Relaxed structures from a DFT study of the aqueous equilibrium [Zn(H2O)6]²⁺ + C2H3N ⇌ [Zn(C2H3N)(H2O)5]²⁺ + H2O; ligand, in any protonation state: acetonitrile

They can include metastable forms and fragments. Learned potentials proposed many of the starting structures.

A dissolved species (2 C, 13 H, 1 N, 5 O and 1 Zn atoms, charge +2, singlet), relaxed in B3LYP-D4 in a continuum of water:
22
pbc="F F F"
Zn 0.138 -0.654 -0.357
C -0.386 3.342 2.053
C -0.232 2.113 1.303
N -0.109 1.132 0.706
H 0.114 4.161 1.515
H -1.457 3.571 2.163
H 0.07 3.221 3.047
O 0.12 0.409 -2.206
O 0.233 -1.763 1.458
O 0.419 -2.495 -1.407
O 2.271 -0.518 -0.35
O -1.976 -0.978 -0.47
H -0.024 -0.144 -2.992
H -0.528 1.131 -2.277
H 0.126 -2.722 1.345
H -0.411 -1.51 2.14
H -0.29 -2.726 -2.029
H 1.242 -2.546 -1.921
H 2.67 -0.533 0.535
H 2.616 0.285 -0.774
H -2.34 -0.944 -1.37
H -2.267 -1.832 -0.109

A dissolved species (2 C, 11 H, 1 N, 4 O and 1 Zn atoms, charge +2, singlet), relaxed in B3LYP-D4 in a continuum of water:
19
pbc="F F F"
Zn 0.004 -0.507 0.75
C 0.321 1.985 -3.118
C 0.22 1.199 -1.909
N 0.14 0.571 -0.944
H 0.141 1.336 -3.988
H 1.329 2.423 -3.181
H -0.431 2.789 -3.09
O -1.769 -0.586 1.782
O 0.625 1.111 1.963
O 1.569 -1.559 1.544
O -0.52 -2.281 -0.275
H 0.113 1.929 1.852
H -1.268 -2.197 -0.891
H 2.357 -1.047 1.794
H -2.523 -0.995 1.324
H -0.734 -3.043 0.288
H 0.628 0.936 2.919
H 1.891 -2.316 1.025
H -2.096 0.25 2.154

A dissolved species (2 C, 13 H, 1 N, 5 O and 1 Zn atoms, charge +2, singlet), relaxed in B3LYP-D4 in a continuum of water:
22
pbc="F F F"
Zn 0.103 -0.235 -0.639
C -0.892 1.302 3.683
C -0.592 0.83 2.347
N -0.351 0.453 1.283
H -1.414 2.269 3.619
H -1.534 0.568 4.192
H 0.046 1.426 4.245
O 2.169 0.22 -0.346
O 0.451 -2.217 0.084
O -0.241 1.689 -1.502
O -1.938 -0.707 -1.024
O 0.556 -0.967 -2.603
H 0.09 -2.924 -0.477
H -0.995 1.723 -2.114
H 2.355 1.038 0.143
H 0.855 -0.291 -3.233
H -2.425 -1.106 -0.285
H 2.687 0.284 -1.165
H 1.232 -1.664 -2.633
H 0.51 2.054 -1.999
H -2.064 -1.312 -1.773
H 1.391 -2.434 0.196

A dissolved species (2 C, 11 H, 1 N, 4 O and 1 Zn atoms, charge +2, singlet), relaxed in B3LYP-D4 in a continuum of water:
19
pbc="F F F"
Zn -0.389 -0.719 -0.264
C 1.834 3.054 1.188
C 1.14 1.87 0.736
N 0.584 0.925 0.374
H 2.282 2.857 2.174
H 1.117 3.886 1.265
H 2.624 3.309 0.465
O 0.382 -2.547 0.243
O 0.678 -0.767 -2.088
O -2.094 -0.616 -1.393
O -1.565 -0.84 1.494
H -0.109 -3.075 0.896
H 0.604 -3.15 -0.486
H 0.455 -1.499 -2.686
H 1.645 -0.79 -1.998
H -2.037 -0.119 -2.226
H -2.888 -0.29 -0.935
H -1.973 -0.005 1.778
H -2.29 -1.485 1.463

A dissolved species with 12 outer waters (2 C, 37 H, 1 N, 17 O and 1 Zn atoms, charge +2, singlet), relaxed in B3LYP-D4 in a continuum of water:
58
pbc="F F F"
Zn -0.651 0.072 0.096
C -2.266 1.709 4.249
C -1.79 1.22 2.971
N -1.408 0.829 1.953
H -2.852 2.627 4.094
H -2.9 0.943 4.72
H -1.406 1.926 4.899
O 1.183 1.018 0.596
O 0.046 -1.714 0.97
O -1.323 1.916 -0.86
O -2.617 -0.767 -0.197
O -0.015 -0.601 -1.842
H -0.433 -2.523 0.668
H -2.312 1.959 -0.841
H 1.07 1.997 0.537
H 0.038 0.156 -2.477
H -2.89 -1.345 0.565
H 1.965 0.825 0.013
H 0.874 -1.044 -1.872
H -1.045 1.941 -1.805
H -2.605 -1.369 -0.976
H 1.006 -1.929 0.881
O 2.422 -1.728 -1.915
H 2.668 -2.374 -2.593
H 2.577 -2.156 -1.035
O 3.33 0.729 -1.021
H 3.106 -0.067 -1.549
H 3.072 1.512 -1.557
O -3.996 1.591 -0.539
H -4.562 1.599 -1.325
H -3.711 0.654 -0.431
O -1.943 -2.485 -2.232
H -1.19 -1.852 -2.324
H -2.277 -2.661 -3.124
O -3.162 -2.552 1.76
H -4.067 -2.898 1.769
H -2.632 -3.219 1.268
O 4.282 -0.392 1.444
H 4.095 0.138 0.643
H 3.654 -0.046 2.119
O 2.679 -2.433 0.67
H 3.335 -1.764 1.007
H 2.946 -3.29 1.033
O 0.64 3.62 -0.015
H -0.248 3.273 -0.261
H 0.497 4.402 0.538
O 2.197 2.981 -2.208
H 1.732 3.381 -1.436
H 2.666 3.708 -2.646
O 0.007 1.72 -3.24
H -0.214 1.9 -4.166
H 0.831 2.227 -3.033
O -1.414 -3.867 0.076
H -1.615 -3.569 -0.841
H -1.034 -4.754 0.003
O 2.189 0.475 3.102
H 1.754 -0.314 3.459
H 1.715 0.665 2.259
